Relaxed surfaces of BTiGa15V47C16 (P1)

Miller indices refer to the conventional cell with roughly a = 11.9 Å, b = 7.9 Å, c = 10.1 Å, alpha = 90.0°, beta = 90.0°, gamma = 90.0°. A slab's termination, or an adsorbate's site, needn't be the most stable one. Unless it was free, the lattice is the bulk crystal's, which may come from another functional.

A (101) slab (2 B, 32 C, 30 Ga, 2 Ti and 94 V atoms), relaxed in r2SCAN with the first 62 atoms held:
160
Lattice="7.8903 0 0 0.0079 15.6412 0 0 0 29.7825" pbc="T T F"
V 0.008 15.563 11.832
V 3.946 6.09 12.151
Ga 0 2.403 12.511
V 1.632 4.376 12.47
V 6.266 4.378 12.474
C 1.981 6.366 12.492
C 5.91 6.368 12.492
V 2.335 8.339 12.545
Ga 3.967 10.321 12.489
V 5.571 8.346 12.551
V 7.89 6.582 12.775
V 3.956 12.794 13.154
Ti 1.493 11.04 13.334
V 6.391 11.052 13.345
C 5.947 13.015 13.429
C 1.972 13.06 13.435
Ga 7.882 8.978 13.545
V 2.316 15.019 13.472
V 5.59 14.991 13.464
Ga 3.956 1.323 13.567
V 0.007 13.348 13.798
V 3.945 3.805 14.12
Ga 7.885 0.158 14.39
V 1.641 2.114 14.449
C 1.977 4.086 14.438
C 5.912 4.088 14.441
V 2.31 6.052 14.434
V 5.582 6.056 14.435
V 6.256 2.119 14.455
Ga 3.943 8.024 14.504
V 7.89 4.34 14.716
V 3.955 10.51 15.067
Ga 0.005 6.842 15.362
V 1.665 8.818 15.429
V 6.224 8.809 15.416
C 1.984 10.777 15.405
C 5.928 10.775 15.365
V 2.315 12.743 15.392
V 5.593 12.734 15.384
Ga 3.958 14.74 15.451
V 7.893 11.039 15.714
V 3.946 1.598 16.139
Ga 7.894 13.52 16.318
C 1.942 1.843 16.403
C 5.945 1.846 16.411
V 2.328 3.821 16.401
V 5.566 3.823 16.406
Ga 3.946 5.795 16.379
V 1.63 15.51 16.369
V 6.276 15.516 16.376
V 7.887 2.22 16.911
V 3.951 8.272 17.069
Ga 0.006 4.675 17.217
V 6.227 6.549 17.313
V 1.669 6.553 17.318
Ga 3.954 12.504 17.334
C 1.979 8.528 17.377
C 5.924 8.526 17.368
V 2.332 10.51 17.377
V 5.572 10.508 17.356
V 0.004 8.789 17.687
V 3.953 14.996 18.029
C 1.927 4.361 7.548
C 5.967 4.362 7.548
Ga 3.948 8.301 7.649
Ga 0.002 0.349 7.67
V 1.46 2.456 7.812
V 6.435 2.456 7.812
V 3.947 4.062 7.766
V 2.336 6.241 7.917
V 5.559 6.243 7.918
V 0.002 4.664 8.125
Ga 7.891 7.192 8.152
Ga 3.953 14.975 8.469
C 1.923 11.024 8.613
C 5.969 11.023 8.629
V 1.594 9.099 8.715
V 6.297 9.102 8.719
V 3.949 10.705 8.682
V 2.41 12.914 8.885
V 5.496 12.917 8.896
Ga 0.009 13.807 9.12
V 7.891 11.346 9.279
V 3.947 1.786 9.366
V 1.696 0.011 9.57
V 6.196 0.009 9.568
C 1.973 1.959 9.66
C 5.92 1.958 9.658
V 2.281 3.946 9.654
V 5.611 3.946 9.653
Ga 3.946 5.93 9.722
V 0.001 2.295 9.996
V 3.95 8.468 10.301
V 1.587 6.72 10.467
V 6.303 6.719 10.47
Ga 7.891 4.763 10.604
C 1.93 8.664 10.612
C 5.967 8.672 10.616
V 2.117 10.674 10.705
V 5.799 10.684 10.742
Ga 3.948 12.487 10.729
V 7.894 9.189 11.082
V 3.955 14.993 11.169
V 1.458 13.27 11.428
V 6.448 13.256 11.422
B 7.886 11.413 11.504
C 1.98 15.285 11.507
C 5.932 15.276 11.505
V 2.322 1.646 11.588
V 5.573 1.64 11.585
Ga 3.95 3.607 11.584
Ga 3.945 3.401 18.263
Ga 7.894 11.272 18.258
V 1.637 13.245 18.265
V 6.268 13.245 18.263
C 1.948 15.233 18.334
C 5.956 15.235 18.336
V 2.162 1.591 18.418
V 5.735 1.596 18.449
V 0.002 0.092 18.827
V 3.948 5.857 18.927
V 1.533 4.15 19.131
V 6.369 4.162 19.117
B 0.011 2.333 19.187
C 1.989 6.197 19.242
C 5.906 6.198 19.242
Ga 3.957 10.121 19.235
V 2.358 8.181 19.396
V 5.546 8.182 19.392
V 7.893 6.467 19.556
V 3.94 12.591 19.842
Ga 0.006 8.982 20.126
V 1.684 10.941 20.193
V 6.22 10.942 20.195
C 1.97 12.928 20.193
C 5.91 12.924 20.179
V 2.271 14.859 20.266
V 5.603 14.858 20.261
V 7.885 13.078 20.47
Ga 3.961 1.13 20.558
V 3.942 3.632 20.686
V 6.462 1.959 20.853
Ti 1.407 1.92 21.008
V 2.32 5.812 21.144
V 5.559 5.776 21.136
C 5.875 3.836 21.222
C 2.022 3.891 21.238
V 7.879 4.202 21.161
Ga 7.818 15.409 21.471
Ga 3.956 7.689 21.672
V 3.945 10.229 21.709
V 1.613 8.651 21.934
V 6.285 8.664 21.933
V 2.482 12.444 22.041
V 5.4 12.456 22.03
V 7.888 10.829 22.089
Ga 7.88 6.62 22.208
Ga 3.933 14.572 22.181
C 2.023 10.54 22.298
C 5.865 10.551 22.299

A (101) slab (2 B, 32 C, 30 Ga, 2 Ti and 94 V atoms), relaxed in r2SCAN with the first 63 atoms held:
160
Lattice="7.8903 0 0 0.0079 15.6412 0 0 0 29.8112" pbc="T T F"
V 5.772 10.702 11.634
V 0.004 9.147 12.017
V 3.956 15.026 12.148
B 7.888 11.367 12.388
V 6.424 13.249 12.43
V 1.489 13.268 12.434
V 5.577 1.654 12.546
Ga 3.955 3.615 12.527
C 1.987 15.301 12.479
C 5.927 15.29 12.475
V 2.321 1.659 12.552
V 0.008 15.563 12.778
V 3.946 6.09 13.097
V 1.632 4.376 13.416
V 6.266 4.378 13.42
C 1.981 6.366 13.438
C 5.91 6.368 13.439
Ga 3.967 10.321 13.435
Ga 0 2.403 13.457
V 2.335 8.339 13.492
V 5.571 8.346 13.497
V 7.89 6.582 13.722
V 3.956 12.794 14.101
Ti 1.493 11.04 14.28
V 6.391 11.052 14.291
C 5.947 13.015 14.376
C 1.972 13.06 14.381
V 2.316 15.019 14.418
V 5.59 14.991 14.41
Ga 3.956 1.323 14.513
Ga 7.882 8.978 14.491
V 0.007 13.348 14.744
V 3.945 3.805 15.067
Ga 7.885 0.158 15.337
V 1.641 2.114 15.395
V 6.256 2.119 15.402
C 1.977 4.086 15.384
C 5.912 4.088 15.388
V 2.31 6.052 15.38
V 5.582 6.056 15.381
Ga 3.943 8.024 15.45
V 7.89 4.34 15.662
V 3.955 10.51 16.013
Ga 0.005 6.842 16.308
C 5.928 10.775 16.311
V 2.315 12.743 16.338
V 5.593 12.734 16.331
V 1.665 8.818 16.376
V 6.224 8.809 16.362
C 1.984 10.777 16.351
Ga 3.958 14.74 16.398
V 7.893 11.039 16.661
V 3.946 1.598 17.086
C 1.942 1.843 17.35
V 2.328 3.821 17.347
Ga 3.946 5.795 17.325
Ga 7.894 13.52 17.264
V 1.63 15.51 17.315
V 6.276 15.516 17.323
C 5.945 1.846 17.357
V 5.566 3.823 17.353
V 7.887 2.22 17.858
V 3.951 8.272 18.016
C 1.94 13.306 7.534
C 5.966 13.308 7.534
Ga 3.947 1.609 7.622
Ga 0.004 9.266 7.691
V 3.954 13 7.749
V 1.413 11.418 7.815
V 6.5 11.421 7.819
V 2.352 15.192 7.885
V 5.557 15.195 7.886
V 0.008 13.62 8.084
Ga 0.003 0.524 8.176
C 1.93 4.374 8.519
C 5.967 4.375 8.517
Ga 3.948 8.333 8.499
V 3.949 4.066 8.611
V 1.618 2.432 8.687
V 6.279 2.433 8.685
V 2.371 6.263 8.847
V 5.525 6.264 8.849
V 0.003 4.618 9.089
Ga 7.893 7.118 9.182
V 3.951 10.774 9.42
V 1.685 9.017 9.599
V 6.211 9.019 9.598
V 2.303 12.928 9.648
C 1.951 10.957 9.654
C 5.949 10.957 9.655
V 5.603 12.927 9.65
Ga 3.954 14.875 9.701
V 7.894 11.372 10.169
V 3.948 1.723 10.262
V 1.634 0.036 10.465
V 6.26 0.034 10.462
Ga 0.01 13.822 10.517
C 1.967 1.975 10.6
C 5.93 1.974 10.597
V 2.284 3.957 10.616
V 5.611 3.957 10.612
Ga 3.947 5.918 10.664
V 0.003 2.305 10.918
V 3.952 8.445 11.233
V 1.594 6.709 11.418
V 6.299 6.708 11.419
C 1.943 8.672 11.541
C 5.958 8.674 11.543
Ga 7.892 4.753 11.555
V 2.139 10.699 11.621
Ga 3.951 12.54 11.582
Ga 0.008 4.679 18.145
V 6.227 6.559 18.244
Ga 3.954 12.498 18.213
V 1.666 6.558 18.251
C 1.979 8.544 18.336
C 5.919 8.541 18.333
V 2.365 10.519 18.405
V 5.535 10.515 18.393
V 7.89 8.824 18.654
V 3.948 14.955 18.998
Ga 7.894 11.334 19.103
Ga 3.947 3.38 19.207
V 1.675 13.266 19.211
V 6.23 13.264 19.202
C 1.949 15.243 19.259
C 5.951 15.236 19.265
V 2.163 1.575 19.364
V 5.724 1.573 19.402
V 0 0.051 19.754
V 3.953 5.854 19.83
B 0.004 2.318 20.122
V 1.549 4.13 20.064
V 6.385 4.154 20.073
C 1.981 6.168 20.158
C 5.928 6.177 20.169
V 2.264 8.153 20.264
V 5.628 8.15 20.271
V 0.009 6.393 20.427
Ga 3.947 10.043 20.613
V 3.938 12.553 20.678
V 1.558 10.909 20.93
V 6.332 10.905 20.924
V 7.882 13.077 21.234
V 2.302 14.73 21.159
V 5.561 14.729 21.161
C 2.018 12.786 21.292
C 5.856 12.783 21.272
Ga 7.893 8.841 21.352
Ga 3.953 1.021 21.517
V 3.934 3.535 21.643
V 6.421 1.918 21.778
Ti 1.414 1.907 21.931
V 7.842 4.156 21.995
V 5.243 5.689 21.956
V 2.418 5.786 22.014
C 5.854 3.795 22.182
C 2.01 3.89 22.166
Ga 3.939 7.874 22.17
Ga 7.81 15.404 22.312

A (001) slab (2 B, 32 C, 30 Ga, 2 Ti and 94 V atoms), relaxed in r2SCAN with the first 80 atoms held:
160
Lattice="7.8903 0 0 0.0044 11.9409 0 0 0 33.7812" pbc="T T F"
V 1.485 1.44 12.347
V 6.421 1.428 12.332
Ti 1.494 10.488 12.316
V 6.392 10.49 12.332
V 1.67 4.489 12.457
V 6.227 4.489 12.45
V 1.665 7.438 12.479
V 6.225 7.439 12.463
V 3.953 0.002 13.313
V 3.952 2.967 13.265
V 3.956 8.963 13.296
V 3.952 5.962 13.378
C 1.968 0.023 13.699
C 1.983 2.963 13.695
C 5.923 2.957 13.685
C 1.985 8.949 13.727
C 5.929 8.973 13.695
C 5.948 11.933 13.665
C 1.979 5.958 13.778
C 5.925 5.962 13.77
V 0.004 2.969 14.093
V 0.004 8.949 14.132
V 0.004 0.008 14.162
V 0.004 5.956 14.184
V 2.313 1.494 14.993
V 5.586 1.478 14.969
V 2.325 4.441 15.043
V 5.582 4.441 15.035
V 5.572 7.483 15.042
V 2.316 10.458 14.987
V 5.593 10.455 14.976
V 2.333 7.47 15.059
Ga 7.89 1.496 16.198
Ga 0.005 4.424 16.215
Ga 0.004 7.482 16.22
Ga 0.005 10.452 16.196
Ga 3.954 0.002 16.323
Ga 3.96 2.918 16.322
Ga 3.959 5.95 16.288
Ga 3.955 9.02 16.314
V 1.645 2.951 17.507
V 6.26 2.951 17.515
V 1.636 5.956 17.458
V 6.271 5.955 17.463
V 1.635 8.98 17.499
V 6.266 8.979 17.501
V 1.63 11.938 17.521
V 6.277 11.937 17.53
V 3.95 4.453 18.349
V 3.951 7.47 18.323
V 3.951 1.465 18.463
V 3.954 10.472 18.455
C 1.946 1.481 18.823
C 5.95 1.479 18.831
C 1.981 4.463 18.773
C 5.916 4.462 18.777
C 1.985 7.461 18.762
C 5.914 7.462 18.763
C 1.949 10.451 18.818
C 5.958 10.45 18.824
V 0.004 4.477 19.149
V 0.004 7.442 19.117
V 0.001 1.44 19.454
V 0.009 10.501 19.474
V 2.314 5.966 20.04
V 5.587 5.968 20.044
V 2.332 2.992 20.1
V 5.571 2.99 20.105
V 2.34 8.931 20.077
V 5.575 8.933 20.086
V 2.137 0.006 20.166
V 5.777 11.935 20.187
B 7.888 0.015 21.192
Ga 3.949 1.435 21.327
Ga 0.01 3.116 21.275
Ga 0.009 5.969 21.259
Ga 7.886 8.773 21.253
Ga 3.971 10.481 21.315
Ga 3.95 4.513 21.358
Ga 3.947 7.425 21.368
V 6.396 5.954 7.425
V 6.473 0.001 7.546
V 1.396 2.893 7.487
V 1.068 5.954 7.481
V 6.817 9.023 7.547
V 1.394 9.054 7.483
V 6.819 2.923 7.553
V 1.035 11.938 7.586
V 3.946 4.405 8.329
V 3.946 7.513 8.318
V 3.947 1.465 8.433
V 3.948 10.489 8.431
C 1.961 7.493 8.532
C 1.961 4.437 8.55
C 5.924 4.459 8.583
C 5.923 7.467 8.559
C 1.94 1.466 8.678
C 5.946 1.475 8.691
C 1.943 10.477 8.68
C 5.949 10.466 8.687
V 0.001 4.487 9.132
V 7.891 7.441 9.103
V 7.888 1.443 9.413
V 7.889 10.503 9.424
V 2.335 5.97 9.8
V 5.547 3.009 9.938
V 5.618 5.971 9.913
V 5.546 8.918 9.912
V 2.199 0.009 10.04
V 2.307 3.001 9.98
V 2.315 8.929 9.957
V 5.749 -0.001 10.115
B 7.876 0.016 11.155
Ga 3.948 1.467 11.221
Ga 0.001 3.119 11.22
Ga 3.938 4.535 11.221
Ga 0.021 5.973 11.208
Ga 3.936 7.411 11.23
Ga 7.873 8.784 11.2
Ga 3.972 10.455 11.208
V 6.45 1.397 22.438
Ti 1.487 10.514 22.449
V 6.417 10.499 22.441
V 1.482 1.411 22.477
V 1.68 4.495 22.561
V 6.214 4.513 22.564
V 1.681 7.425 22.588
V 6.209 7.404 22.578
V 3.911 0 23.45
V 3.953 2.964 23.356
V 3.956 8.956 23.387
V 4 5.957 23.513
C 1.993 2.961 23.808
C 5.929 2.952 23.772
C 5.932 8.965 23.789
C 5.975 11.924 23.769
C 1.909 0.021 23.897
C 1.999 5.951 23.905
C 1.996 8.944 23.85
C 5.958 5.953 23.966
V 0.015 2.978 24.051
V 0.014 8.916 24.094
V 0.04 5.949 24.347
V 7.866 0.001 24.579
V 5.514 1.471 24.98
V 5.521 10.448 24.998
V 2.244 1.534 25.13
V 2.408 4.432 25.108
V 2.397 7.454 25.136
V 2.268 10.418 25.121
V 5.695 4.375 25.187
V 5.673 7.527 25.188
Ga 3.908 0.006 26.345
Ga 0.124 4.35 26.348
Ga 7.728 1.816 26.36
Ga 3.983 2.906 26.425
Ga 4.054 5.936 26.403
Ga 0.092 7.536 26.365
Ga 3.967 9.016 26.425
Ga 7.756 10.125 26.359

A (10-1) slab (2 B, 32 C, 30 Ga, 2 Ti and 94 V atoms), relaxed in r2SCAN with the first 64 atoms held:
160
Lattice="7.8903 0 0 0.0008 15.6485 0 0 0 29.7714" pbc="T T F"
V 2.329 4.847 11.629
V 5.569 4.867 11.624
V 0 6.574 11.876
V 3.946 0.418 12.192
C 5.913 0.149 12.524
C 1.978 0.152 12.521
V 1.633 2.141 12.482
V 6.267 2.137 12.485
Ga 0 4.105 12.523
Ga 3.946 11.839 12.516
V 2.329 13.82 12.584
V 5.568 13.815 12.587
V 0.001 15.568 12.817
V 3.954 9.388 13.185
C 5.944 9.154 13.448
V 1.486 11.111 13.376
V 6.422 11.111 13.357
V 2.313 7.174 13.504
V 5.59 7.179 13.493
C 1.969 9.156 13.493
Ga 3.951 5.219 13.588
Ga 0.007 13.156 13.561
V 0.004 8.845 13.837
V 3.947 2.738 14.12
C 1.982 2.448 14.449
Ga 0.001 6.388 14.423
V 2.311 0.48 14.459
V 5.583 0.48 14.463
C 5.911 2.447 14.451
V 1.631 4.423 14.467
V 6.262 4.421 14.468
Ga 3.947 14.168 14.527
V 0.001 2.203 14.708
V 3.953 11.683 15.063
V 2.313 9.443 15.431
V 5.587 9.446 15.403
C 1.984 11.402 15.39
C 5.924 11.404 15.378
V 1.671 13.367 15.43
V 6.228 13.371 15.425
Ga 0.006 15.344 15.392
Ga 3.955 7.444 15.483
V 0.005 11.15 15.697
V 3.951 4.944 16.161
Ga 3.944 0.737 16.416
V 2.336 2.721 16.403
V 5.572 2.716 16.411
C 1.946 4.694 16.424
C 5.954 4.69 16.428
V 1.627 6.667 16.394
V 6.273 6.66 16.401
Ga 0 8.665 16.352
V 0.005 4.308 16.956
V 3.953 13.896 17.084
Ga 7.883 1.84 17.198
V 6.226 15.615 17.34
Ga 3.961 9.67 17.366
V 2.326 11.66 17.373
V 5.582 11.665 17.367
C 1.98 13.635 17.387
C 5.926 13.643 17.384
V 1.666 15.604 17.351
V 0.005 13.372 17.696
V 3.952 7.178 18.061
C 1.938 2.156 7.564
C 5.975 2.162 7.565
Ga 0.013 6.169 7.692
Ga 3.961 13.88 7.677
V 3.957 2.459 7.788
V 1.472 4.06 7.831
V 6.436 4.07 7.836
V 2.343 0.279 7.948
V 5.563 0.284 7.948
V 0.01 1.862 8.138
Ga 0.007 14.984 8.185
Ga 3.961 7.189 8.516
C 1.929 11.166 8.648
C 5.975 11.154 8.667
V 3.956 11.488 8.713
V 1.606 13.082 8.744
V 2.435 9.28 8.837
V 6.308 13.073 8.751
V 5.507 9.259 8.909
Ga 0.018 8.362 9.099
V 0.01 10.831 9.32
V 3.958 4.73 9.393
V 1.696 6.494 9.61
V 6.224 6.513 9.606
V 2.278 2.571 9.672
V 5.625 2.576 9.67
C 1.985 4.555 9.687
C 5.928 4.567 9.689
Ga 3.953 0.594 9.756
V 0.009 4.224 10.01
V 3.951 13.703 10.337
V 1.598 15.45 10.5
V 6.305 15.446 10.505
Ga 0.003 1.75 10.619
C 1.933 13.503 10.645
C 5.962 13.494 10.647
Ga 3.944 9.669 10.732
V 2.108 11.504 10.764
V 5.787 11.485 10.776
V 0.002 13.008 11.1
V 3.956 7.143 11.224
Ti 1.447 8.904 11.427
V 6.408 8.91 11.44
C 1.978 6.839 11.545
C 5.934 6.884 11.537
Ga 3.956 2.895 11.593
B 7.879 10.798 11.556
Ga 3.967 3.108 18.288
V 1.643 8.916 18.301
V 6.265 8.913 18.307
Ga 0.007 10.884 18.262
C 1.958 6.935 18.368
C 5.94 6.928 18.371
V 5.726 4.93 18.463
V 2.187 4.951 18.461
V 0.004 6.505 18.799
V 3.954 0.637 18.987
B 0.002 4.289 19.122
Ti 1.523 2.369 19.151
V 6.367 2.352 19.166
Ga 3.958 12.026 19.241
C 1.993 0.282 19.283
C 5.919 0.318 19.275
V 2.359 13.96 19.419
V 5.545 13.978 19.416
V 0.005 0.032 19.638
V 3.95 9.56 19.881
Ga 0.007 13.157 20.131
C 1.981 9.221 20.223
C 5.919 9.222 20.225
V 1.686 11.206 20.211
V 6.22 11.206 20.21
V 2.29 7.284 20.314
V 5.61 7.285 20.309
V 0.006 9.06 20.512
Ga 3.953 5.373 20.644
V 3.956 2.883 20.736
V 6.531 4.522 20.846
V 1.385 4.538 20.861
V 2.306 0.727 21.194
V 5.604 0.727 21.188
C 2.003 2.674 21.3
C 5.9 2.67 21.265
V 0 2.282 21.383
Ga 0.003 6.67 21.445
V 3.952 11.937 21.719
Ga 3.953 14.478 21.666
V 1.612 13.51 21.941
V 6.293 13.511 21.938
V 2.488 9.719 22.065
V 5.421 9.717 22.069
V 0.007 11.333 22.105
Ga 3.952 7.609 22.223
C 2.032 11.625 22.314
C 5.873 11.625 22.311
Ga 0.004 15.539 22.299

A (010) slab (2 B, 32 C, 30 Ga, 2 Ti and 94 V atoms), relaxed in r2SCAN with the first 56 atoms held:
160
Lattice="10.1081 0 0 0.0057 11.9409 0 0 0 28.8732" pbc="T T F"
Ti 8.7 1.446 12.789
V 8.735 10.493 12.784
V 3.776 2.95 12.929
V 3.736 5.975 12.931
V 3.786 8.98 12.942
V 3.802 11.934 12.923
V 8.865 4.496 12.962
V 8.844 7.444 12.968
C 5.095 1.479 13.242
C 5.104 10.449 13.242
C 0.004 2.984 13.28
C 5.039 4.469 13.279
C 0.056 5.974 13.276
C 5.052 7.467 13.276
C 10.083 8.969 13.281
C 10.088 11.91 13.267
V 6.448 11.923 13.433
V 1.264 1.474 13.611
V 6.354 2.998 13.633
V 1.337 4.461 13.628
V 6.319 5.964 13.609
V 1.323 7.491 13.622
V 6.38 8.937 13.627
V 1.273 10.437 13.61
V 4.732 1.457 15.247
Ga 2.592 2.91 15.249
V 4.601 4.459 15.245
Ga 7.646 4.503 15.24
V 9.765 5.97 15.249
Ga 7.638 7.416 15.244
V 4.629 7.476 15.245
V 4.744 10.465 15.247
Ga 7.609 10.493 15.244
Ga 7.592 1.448 15.263
V 9.682 2.969 15.251
Ga 2.568 5.981 15.255
Ga 2.603 9.013 15.257
V 9.653 8.965 15.25
Ga 2.605 11.928 15.252
V 9.703 11.93 15.252
V 1.253 1.475 16.888
V 6.364 2.995 16.868
V 1.321 4.448 16.868
V 6.323 5.96 16.881
V 1.316 7.49 16.878
V 6.386 8.938 16.866
V 1.251 10.452 16.884
V 6.469 11.934 17.069
C 10.081 2.958 17.224
C 5.042 4.467 17.208
C 0.05 5.969 17.222
C 5.057 7.466 17.212
C 10.074 8.974 17.221
C 5.113 10.45 17.246
C 10.056 11.939 17.242
C 5.102 1.478 17.251
Ga 7.358 7.383 7.039
Ga 7.386 1.353 7.148
Ga 2.338 2.977 7.077
Ga 7.538 4.564 7.094
Ga 2.441 5.928 7.067
Ga 2.335 9.083 7.066
Ga 7.623 10.554 7.212
Ga 2.623 11.919 7.225
V 9.666 0.193 7.545
V 4.561 1.719 7.548
V 4.423 4.376 7.506
V 9.531 6.139 7.49
V 4.379 7.592 7.516
V 9.5 8.791 7.536
V 4.612 10.224 7.513
V 9.417 2.844 7.568
V 6.404 3.008 8.902
V 1.348 7.485 8.89
V 6.419 8.945 8.907
V 1.303 1.476 8.952
V 1.363 4.465 8.973
V 6.398 5.968 9.005
V 1.304 10.469 9.022
V 6.523 11.924 9.21
C 5.055 4.488 9.328
C 0.034 5.969 9.326
C 5.057 7.452 9.326
C 10.065 0.002 9.407
C 5.121 1.477 9.393
C 10.085 2.966 9.359
C 10.072 8.992 9.36
C 5.122 10.458 9.374
V 3.715 2.967 9.59
V 8.802 4.492 9.575
V 3.699 5.968 9.577
V 8.758 7.447 9.553
V 3.715 8.974 9.566
V 3.823 11.936 9.686
V 8.691 1.446 9.819
V 8.707 10.511 9.857
V 5.743 1.43 11.296
Ga 2.487 1.49 11.293
V 0.406 2.983 11.291
Ga 7.519 3.167 11.285
Ga 2.507 4.461 11.285
V 5.383 4.494 11.28
V 0.434 5.979 11.273
Ga 7.55 5.963 11.304
Ga 2.499 7.493 11.27
V 5.41 7.453 11.274
Ga 7.544 8.806 11.299
V 0.377 8.957 11.294
Ga 2.501 10.427 11.299
V 5.716 10.483 11.289
V 0.472 11.926 11.316
B 7.466 11.907 11.308
V 3.786 2.95 17.547
V 8.858 4.494 17.496
V 3.757 5.973 17.543
V 8.848 7.438 17.493
V 3.803 8.981 17.544
V 3.821 11.932 17.55
V 8.714 1.451 17.655
V 8.717 10.493 17.666
Ga 2.458 1.462 19.145
Ga 7.538 5.957 19.15
B 7.562 11.917 19.147
V 5.781 1.428 19.196
V 0.351 2.984 19.23
Ga 7.557 3.171 19.157
Ga 2.489 4.457 19.155
Ga 2.491 7.495 19.155
Ga 7.575 8.789 19.154
V 0.322 8.958 19.226
Ga 2.456 10.451 19.16
V 5.76 10.488 19.194
V 0.33 11.928 19.223
V 5.336 4.478 19.251
V 0.396 5.972 19.252
V 5.368 7.457 19.253
V 8.742 10.486 20.621
Ti 8.685 1.463 20.715
V 3.834 11.932 20.717
V 3.761 2.957 20.751
V 8.851 4.524 20.821
V 3.71 5.975 20.803
V 8.825 7.413 20.819
V 3.778 8.966 20.773
C 5.052 1.479 21.226
C 5.058 10.439 21.24
V 6.432 11.903 21.165
V 1.227 1.491 21.343
C 10.078 3.001 21.33
V 6.277 5.967 21.348
V 6.336 8.912 21.348
C 10.027 8.958 21.316
C 10.058 11.907 21.304
V 6.298 3.02 21.362
V 1.3 4.48 21.386
C 4.961 4.471 21.361
C 10.108 5.974 21.378
V 1.276 7.483 21.369
C 4.977 7.464 21.363
V 1.218 10.408 21.382

A (01-1) slab (2 B, 32 C, 30 Ga, 2 Ti and 94 V atoms), relaxed in r2SCAN with the first 64 atoms held:
160
Lattice="11.9409 0 0 -0.0019 12.8253 0 0 0 26.7119" pbc="T T F"
V 4.463 10.344 11.258
V 1.475 10.412 11.288
V 7.492 10.361 11.262
V 10.439 10.408 11.284
Ga 3.158 2.045 11.822
Ga 5.963 2.032 11.829
Ga 8.815 2.018 11.821
C 1.482 5.146 11.796
C 10.453 5.144 11.788
C 4.47 5.221 11.8
C 7.47 5.208 11.794
Ga 9.015 8.346 11.763
Ga 11.931 8.348 11.76
Ga 2.913 8.357 11.763
Ga 5.983 8.374 11.783
C 2.985 11.609 11.803
C 5.975 11.571 11.768
C 8.97 11.633 11.823
C 11.911 11.639 11.81
B 11.917 2.09 11.863
Ti 1.448 0.198 12.283
V 10.496 0.177 12.26
V 4.496 12.788 12.319
V 7.445 12.802 12.338
V 8.981 5.99 12.842
V 11.936 5.97 12.843
V 1.431 3.439 12.926
V 10.491 3.457 12.935
V 2.952 5.999 12.854
V 5.977 6.025 12.882
V 4.49 3.723 13.143
V 7.454 3.697 13.124
V 2.969 10.735 13.621
V 5.971 10.672 13.569
V 11.931 10.722 13.611
V 8.966 10.761 13.64
V 4.449 8.364 13.821
V 7.491 8.363 13.833
V 1.477 8.404 13.878
V 10.454 8.412 13.879
V 11.924 1.581 14.18
V 2.999 1.529 14.393
V 8.938 1.514 14.374
V 5.965 1.573 14.396
C 1.479 2.762 14.859
C 4.47 2.784 14.923
C 7.468 2.777 14.914
C 10.449 2.758 14.856
Ga 1.479 6.025 14.94
Ga 4.449 6.006 14.926
Ga 7.507 6.009 14.931
Ga 10.436 6.025 14.938
C 5.97 9.149 14.882
C 2.959 9.206 14.931
C 8.975 9.216 14.934
Ga 4.503 12.347 14.865
Ga 1.447 12.375 14.916
Ga 7.415 12.352 14.874
Ga 10.493 12.377 14.893
C -0.001 9.219 14.963
V 2.95 3.995 15.424
V 8.98 3.981 15.429
V 11.934 3.981 15.406
V 5.975 4.025 15.451
V 5.972 2.471 7.329
V 4.452 0.63 7.534
V 0.003 2.549 7.503
V 2.989 2.59 7.492
V 8.954 2.61 7.511
V 7.493 0.617 7.552
V 1.491 0.668 7.62
V 10.457 0.696 7.613
Ga 4.536 4.354 8.489
Ga 7.394 4.358 8.496
V 0.002 6.428 8.48
V 2.991 6.404 8.539
V 5.966 6.448 8.539
V 8.951 6.396 8.527
Ga 1.468 4.353 8.577
Ga 10.483 4.35 8.581
C 1.488 7.743 8.605
C 7.466 7.745 8.62
C 10.451 7.738 8.597
C 4.475 7.751 8.628
Ga 4.439 10.949 8.567
Ga 1.539 10.951 8.568
Ga 7.521 10.953 8.582
Ga 10.382 10.956 8.566
C 5.976 1.137 8.725
C 2.971 1.201 8.808
C 8.97 1.209 8.809
C 0.009 1.178 8.853
V 2.977 8.905 9.216
V 5.975 8.938 9.215
V 8.962 8.897 9.215
V 11.936 8.923 9.213
V 4.511 2.058 9.753
V 7.433 2.067 9.765
V 1.446 2.024 9.987
V 10.513 1.986 10.011
V 5.973 12.439 9.967
V 11.929 12.397 9.96
V 2.993 12.498 10.013
V 8.96 12.529 10.038
V 1.462 6.684 10.471
V 10.47 6.68 10.462
V 4.464 6.782 10.536
V 7.477 6.765 10.52
V 8.923 4.346 10.685
V 3.016 4.362 10.688
V 5.964 4.396 10.713
V 0 4.186 10.776
V 4.513 10.007 15.95
V 7.423 10.017 15.959
V 1.487 10 16.103
V 10.452 10.013 16.095
V 5.976 7.586 16.163
V 2.985 7.657 16.216
V 8.96 7.676 16.223
V 11.915 7.692 16.255
V 1.464 1.771 16.618
V 10.462 1.777 16.625
V 7.478 1.934 16.728
V 4.457 1.957 16.744
V 2.98 12.331 16.924
V 8.958 12.321 16.909
V 5.96 12.392 16.948
V 11.931 12.125 16.983
V 4.439 5.441 17.489
V 7.502 5.449 17.482
V 1.451 5.61 17.508
V 10.457 5.573 17.53
B 11.936 9.925 17.776
C 1.491 0.321 18.014
C 10.441 0.316 18.013
C 4.473 0.423 17.972
C 7.466 0.407 17.963
Ga 0.003 3.437 18.026
Ga 9.077 3.436 18.077
Ga 2.824 3.452 18.056
C 5.971 6.581 18.064
C 2.973 6.698 18.118
C 8.964 6.707 18.107
Ga 3.24 10.036 18.142
Ga 8.724 10.018 18.149
Ga 5.983 3.44 18.166
C 11.913 6.754 18.167
V 4.523 7.924 18.174
V 7.41 7.93 18.188
V 10.46 8.145 18.177
Ga 5.959 10.064 18.21
Ti 1.453 8.18 18.422
V 1.333 11.372 18.865
V 10.627 11.36 18.861
V 11.937 0.982 19.022
V 2.996 1.037 19.084
V 8.935 1.007 19.088
V 5.976 0.93 19.245
V 4.497 11.932 19.379
V 7.425 11.899 19.356
